Relaxed crystal structures

EuRu4P12 (Im-3), relaxed in r2SCAN:
{"group": "Im-3", "cell": {"a": 8.068}, "sites": [["Eu", "2a", 0, 0, 0], ["Ru", "8c", 0.25, 0.25, 0.25], ["P", "24g", 0, 0.1431, 0.3587]]}

TiRuP (P-62m), relaxed in r2SCAN:
{"group": "P-62m", "cell": {"a": 6.224, "c": 3.663}, "sites": [["Ti", "3g", 0.5827, 0, 0.5], ["Ru", "3f", 0.2511, 0, 0], ["P", "2c", "1/3", "2/3", 0], ["P", "1b", 0, 0, 0.5]]}

RuSi3P3 (Cm), relaxed in r2SCAN:
{"group": "Cm", "cell": {"a": 6.611, "b": 6.983, "c": 5.624, "beta": 116.85}, "sites": [["Ru", "2a", 0, 0, 0], ["Si", "2a", 0.401, 0, 0.121], ["P", "2a", 0.592, 0, 0.8602], ["P", "4b", 0.0787, 0.2265, 0.3464], ["Si", "4b", 0.9403, 0.2148, 0.6458]]}

Ti2RuP3 (R-3c), relaxed in r2SCAN:
{"group": "R-3c", "cell": {"a": 5.751, "c": 18.565}, "sites": [["Ru", "6b", 0, 0, 0], ["Ti", "12c", 0, 0, 0.3334], ["P", "18e", 0.3323, 0, 0.25]]}

Nb2RuP3 (R32), relaxed in r2SCAN:
{"group": "R32", "cell": {"a": 5.713, "c": 9.665}, "sites": [["Ru", "3a", 0, 0, 0], ["Nb", "6c", 0, 0, 0.3329], ["P", "9e", 0.3367, 0, 0.5]]}

V2WRuP4 (P21), relaxed in r2SCAN:
{"group": "P2_1", "cell": {"a": 6.404, "b": 6.148, "c": 5.576, "beta": 90.04}, "sites": [["Ru", "2a", 0.11, 0.205, 0.7599], ["W", "2a", 0.6362, 0.1888, 0.7568], ["V", "2a", 0.3803, 0.8124, 0.7416], ["V", "2a", 0.8694, 0.8114, 0.7391], ["P", "2a", 0.1222, 0.571, 0.9313], ["P", "2a", 0.6265, 0.5731, 0.9411], ["P", "2a", 0.3752, 0.4389, 0.5734], ["P", "2a", 0.8755, 0.446, 0.5547]]}

V2MoRuP4 (Fmm2), relaxed in r2SCAN:
{"group": "Fmm2", "cell": {"a": 6.324, "b": 6.179, "c": 11.181}, "sites": [["Ru", "4a", 0, 0, 0], ["Mo", "4a", 0, 0, 0.5003], ["V", "8d", 0.2459, 0, 0.2492], ["P", "8c", 0, 0.2553, 0.1717], ["P", "8b", 0.25, 0.25, 0.4111]]}

V3RuP4 (Cmce), relaxed in r2SCAN:
{"group": "Cmce", "cell": {"a": 6.355, "b": 10.953, "c": 6.145}, "sites": [["Ru", "4a", 0, 0, 0], ["V", "4b", 0.5, 0, 0], ["V", "8c", 0.25, 0.25, 0], ["P", "8f", 0, 0.1691, 0.2571], ["P", "8e", 0.25, 0.4152, 0.25]]}

TiV2RuP4 (P21212), relaxed in r2SCAN:
{"group": "P2_12_12", "cell": {"a": 5.701, "b": 6.086, "c": 6.592}, "sites": [["Ti", "2a", 0, 0, 0.1221], ["V", "2a", 0, 0, 0.615], ["V", "2b", 0, 0.5, 0.6354], ["Ru", "2b", 0, 0.5, 0.0963], ["P", "4c", 0.1658, 0.2552, 0.3734], ["P", "4c", 0.1686, 0.243, 0.8659]]}

W2MnRuP4 (Pc), relaxed in r2SCAN:
{"group": "Pc", "cell": {"a": 6.71, "b": 5.554, "c": 6.958, "beta": 118.58}, "sites": [["Ru", "2a", 0.977, 0.7579, 0.204], ["W", "2a", 0.5291, 0.753, 0.1916], ["Mn", "2a", 0.0832, 0.2613, 0.3069], ["W", "2a", 0.5442, 0.2515, 0.3013], ["P", "2a", 0.1894, 0.9651, 0.5753], ["P", "2a", 0.705, 0.9277, 0.5753], ["P", "2a", 0.8765, 0.4667, 0.9328], ["P", "2a", 0.3583, 0.4273, 0.9168]]}

VW2RuP4 (Pc), no spin, relaxed in r2SCAN:
{"group": "Pc", "cell": {"a": 6.427, "b": 5.642, "c": 6.977, "beta": 118.07}, "sites": [["Ru", "2a", 0.977, 0.7685, 0.204], ["W", "2a", 0.494, 0.759, 0.1922], ["V", "2a", 0.0565, 0.2679, 0.321], ["W", "2a", 0.5384, 0.2605, 0.3141], ["P", "2a", 0.1638, 0.9449, 0.5737], ["P", "2a", 0.6818, 0.9303, 0.5761], ["P", "2a", 0.8746, 0.4479, 0.9504], ["P", "2a", 0.3493, 0.4304, 0.9348]]}

V2MoRuP4 (Pc), relaxed in r2SCAN:
{"group": "Pc", "cell": {"a": 6.366, "b": 5.556, "c": 6.948, "beta": 117.34}, "sites": [["Ru", "2a", 0.972, 0.7598, 0.207], ["Mo", "2a", 0.4724, 0.7566, 0.1973], ["V", "2a", 0.0319, 0.2616, 0.3174], ["V", "2a", 0.525, 0.2579, 0.3167], ["P", "2a", 0.1555, 0.932, 0.5767], ["P", "2a", 0.6605, 0.9347, 0.577], ["P", "2a", 0.8486, 0.4409, 0.9494], ["P", "2a", 0.3443, 0.4272, 0.9493]]}

Mg3RuP2 (Pn-3m), relaxed in PBE:
{"group": "Pn-3m", "origin": 1, "cell": {"a": 5.934}, "sites": [["Ru", "2a", 0, 0, 0], ["P", "4b", 0.25, 0.25, 0.25], ["Mg", "6d", 0, 0.5, 0.5]]}

V3RuP4 (Pmna), relaxed in r2SCAN:
{"group": "Pmna", "cell": {"a": 6.337, "b": 5.485, "c": 6.151}, "sites": [["Ru", "2a", 0, 0, 0], ["V", "2b", 0.5, 0, 0], ["V", "4f", 0.2512, 0.5, 0], ["P", "4h", 0, 0.3376, 0.2559], ["P", "4g", 0.25, 0.8302, 0.25]]}

V2CrRuP4 (Cmce), relaxed in r2SCAN:
{"group": "Cmce", "cell": {"a": 6.603, "b": 11.052, "c": 6.065}, "sites": [["Ru", "4a", 0, 0, 0], ["Cr", "4b", 0.5, 0, 0], ["V", "8c", 0.25, 0.25, 0], ["P", "8f", 0, 0.1683, 0.2545], ["P", "8e", 0.25, 0.4193, 0.25]]}

V3RuP4 (Cmce), relaxed in PBE:
{"group": "Cmce", "cell": {"a": 6.351, "b": 10.932, "c": 6.208}, "sites": [["Ru", "4a", 0, 0, 0], ["V", "4b", 0.5, 0, 0], ["V", "8c", 0.25, 0.25, 0], ["P", "8f", 0, 0.1694, 0.257], ["P", "8e", 0.25, 0.4152, 0.25]]}
